Relaxed structures: Im-3m Fe(111) on R-3c Al2O3(0001)

4 cells of Fe(111) on 3 of Al2O3(0001), with [01-1] along [10-10]; the film is strained by +1.9% and +1.9% in the plane and −2.1% along its normal. The learned potential PET-MAD placed the film on the substrate, for up to three pairs of terminations. DFT then relaxed up to 6 Å on each side of the interface, with the rest of the substrate held and the rest of the film rigid, and the same atoms of each slab alone.

The interface (Al48Fe56O72), relaxed in r2SCAN+rVV10:
176
Lattice="0 8.2256 0 -7.1236 -4.1128 0 0 0 40.96" pbc="T T F"
Al -2.374 -1.37 6.534
Al -4.748 2.742 6.534
Al 0.001 2.742 6.534
O -6.32 -2.845 6.727
O -4.053 -1.332 6.726
O -6.249 0.062 6.726
O -1.5 0.062 6.726
O -3.945 1.268 6.727
O -6.427 2.781 6.726
O -1.678 2.781 6.726
O -3.874 4.175 6.726
O -1.571 5.381 6.727
Al -2.374 1.37 7.609
Al -4.749 5.483 7.609
Al 0 5.483 7.609
Al -4.749 0 7.873
Al 0 0 7.873
Al -2.374 4.112 7.873
O -5.489 -1.463 8.873
O -3.112 0.089 8.873
O -5.646 1.371 8.874
O -0.896 1.371 8.874
O -3.115 2.649 8.873
O -5.486 4.202 8.873
O -0.737 4.202 8.873
O -3.271 5.484 8.874
O -0.74 6.762 8.873
Al -4.749 2.741 9.748
Al 0 2.741 9.748
Al -2.374 6.854 9.748
Al -4.749 -2.742 10.205
Al -2.375 1.371 10.205
Al 0 5.484 10.205
O -6.396 -2.631 11.05
O -3.829 -1.371 11.05
O -6.396 -0.111 11.05
O -1.647 -0.111 11.05
O -4.022 1.482 11.05
O -6.203 2.742 11.05
O -1.454 2.742 11.05
O -4.022 4.001 11.05
O -1.647 5.595 11.05
Al -4.749 0 11.889
Al 0 0 11.889
Al -2.374 4.113 11.889
Al -2.374 -1.371 12.371
Al -4.749 2.742 12.371
Al 0 2.742 12.371
O -5.476 -1.259 13.209
O -3.295 0 13.209
O -5.476 1.26 13.209
O -0.727 1.259 13.209
O -3.102 2.853 13.209
O -5.669 4.113 13.209
O -0.92 4.113 13.209
O -3.102 5.372 13.209
O -0.727 6.966 13.209
Al -4.749 -2.742 14.047
Al -2.374 1.371 14.047
Al 0 5.484 14.047
Al -4.749 0 14.53
Al 0 0 14.53
Al -2.374 4.113 14.53
O -6.203 -2.742 15.368
O -4.022 -1.482 15.368
O -6.396 0.111 15.368
O -1.647 0.111 15.368
O -3.829 1.371 15.368
O -6.396 2.63 15.368
O -1.647 2.631 15.368
O -4.022 4.224 15.368
O -1.454 5.484 15.368
Al -2.374 -1.371 16.206
Al -4.749 2.742 16.206
Al 0 2.742 16.206
Al -4.749 -2.742 16.689
Al -2.374 1.371 16.689
Al 0 5.484 16.689
O -5.669 -1.371 17.527
O -3.102 -0.111 17.527
O -5.476 1.482 17.527
O -0.727 1.482 17.527
O -3.295 2.742 17.527
O -5.476 4.001 17.527
O -0.727 4.001 17.527
O -3.102 5.595 17.527
O -0.92 6.855 17.527
Al -4.764 -0.03 18.388
Al -0.018 0.028 18.387
Al -2.342 4.115 18.387
Al -4.749 2.742 18.693
Al -2.375 -1.371 18.889
Al 0 2.741 18.89
O -6.379 -2.843 19.724
O -4.054 -1.253 19.68
O -6.22 0.005 19.724
O -1.434 0.025 19.674
O -1.647 2.834 19.723
O -1.636 5.342 19.677
O -4.039 1.388 19.765
O -6.277 2.807 19.764
O -3.928 4.03 19.763
Al -4.77 -2.706 20.761
Al -2.329 1.371 20.76
Al -0.02 5.445 20.759
Al -4.759 -0.019 21.022
Al -0.014 0.018 21.021
Al -2.352 4.115 21.022
Al -4.749 2.742 21.157
O -3.134 0.06 21.742
O -3.23 5.485 21.741
O -0.756 6.795 21.742
O -5.484 -1.4 21.944
O -0.841 1.341 21.943
O -5.59 1.358 21.857
O -3.129 2.706 21.855
O -5.531 4.161 21.857
O -0.794 4.176 21.944
Al -2.374 -1.369 22.435
Al -7.122 -1.369 22.738
Fe -4.667 -1.418 23.921
Fe -1.279 0.657 23.92
Fe -4.747 2.763 23.877
Fe -1.158 4.91 23.919
Fe -5.911 0.679 24.648
Fe -5.962 -3.432 24.652
Fe -2.369 2.775 24.652
Fe -2.373 -1.367 24.851
Fe 0 2.748 25.307
Fe -3.559 0.704 25.371
Fe -7.111 2.743 25.372
Fe -3.573 4.796 25.369
Fe -4.749 2.746 26.22
Fe -4.753 -1.374 26.262
Fe -1.193 0.691 26.265
Fe -1.183 4.8 26.263
Fe -5.937 0.683 27.078
Fe -2.387 2.739 27.076
Fe -5.944 4.783 27.077
Fe -2.383 6.845 27.152
Fe -3.576 0.682 27.89
Fe -0.011 2.727 27.869
Fe -3.58 4.778 27.888
Fe -0.002 6.839 27.89
Fe -4.77 -1.391 28.697
Fe -1.199 0.672 28.701
Fe -4.764 2.723 28.697
Fe -1.2 4.772 28.697
Fe -5.958 0.655 29.522
Fe -2.396 2.711 29.522
Fe -5.958 4.768 29.522
Fe -2.396 6.824 29.522
Fe -3.583 0.655 30.329
Fe -0.021 2.711 30.329
Fe -3.583 4.768 30.329
Fe -0.021 6.824 30.329
Fe -4.77 -1.402 31.136
Fe -1.209 0.655 31.136
Fe -4.77 2.711 31.136
Fe -1.209 4.768 31.136
Fe -5.958 0.655 31.944
Fe -2.396 2.711 31.944
Fe -5.958 4.768 31.944
Fe -2.396 6.824 31.944
Fe -3.583 0.655 32.751
Fe -0.021 2.711 32.751
Fe -3.583 4.768 32.751
Fe -0.021 6.824 32.751
Fe -4.77 -1.402 33.558
Fe -1.209 0.655 33.558
Fe -4.77 2.711 33.558
Fe -1.209 4.768 33.558
Fe -5.958 0.655 34.365
Fe -2.396 2.711 34.365
Fe -5.958 4.768 34.365
Fe -2.396 6.824 34.365

The strained slab of Im-3m Fe(111) alone (Fe56), relaxed in r2SCAN+rVV10:
56
Lattice="0 8.2256 0 -7.1236 -4.1128 0 0 0 24" pbc="T T F"
Fe -4.734 -1.338 6.827
Fe -1.169 0.722 6.828
Fe -4.731 2.778 6.828
Fe -1.173 4.832 6.826
Fe -5.93 -3.409 7.595
Fe -2.369 -1.356 7.595
Fe -5.93 0.701 7.595
Fe -2.368 2.76 7.595
Fe -7.117 -1.353 8.228
Fe -3.556 0.702 8.227
Fe -7.117 2.759 8.227
Fe -3.555 4.816 8.228
Fe -4.742 -1.352 9.146
Fe -1.18 0.704 9.142
Fe -4.742 2.76 9.142
Fe -1.18 4.817 9.147
Fe -5.932 -3.414 9.975
Fe -2.371 -1.359 9.973
Fe -5.933 0.698 9.974
Fe -2.37 2.755 9.975
Fe -7.12 -1.36 10.763
Fe -3.557 0.699 10.762
Fe -7.119 2.755 10.762
Fe -3.558 4.81 10.763
Fe -4.746 -1.36 11.592
Fe -1.185 0.695 11.59
Fe -4.746 2.751 11.59
Fe -1.184 4.809 11.592
Fe -5.938 -3.425 12.404
Fe -2.376 -1.369 12.404
Fe -5.938 0.688 12.404
Fe -2.376 2.744 12.404
Fe -3.563 0.688 13.211
Fe -0.001 2.744 13.211
Fe -3.563 4.801 13.211
Fe -0.001 6.857 13.211
Fe -4.75 -1.369 14.018
Fe -1.189 0.688 14.018
Fe -4.75 2.744 14.018
Fe -1.189 4.801 14.018
Fe -5.938 -3.425 14.825
Fe -2.376 -1.369 14.825
Fe -5.938 0.688 14.825
Fe -2.376 2.744 14.825
Fe -3.563 0.688 15.633
Fe -0.001 2.744 15.633
Fe -3.563 4.801 15.633
Fe -0.001 6.857 15.633
Fe -4.75 -1.369 16.44
Fe -1.189 0.688 16.44
Fe -4.75 2.744 16.44
Fe -1.189 4.801 16.44
Fe -5.938 -3.425 17.247
Fe -2.376 -1.369 17.247
Fe -5.938 0.688 17.247
Fe -2.376 2.744 17.247
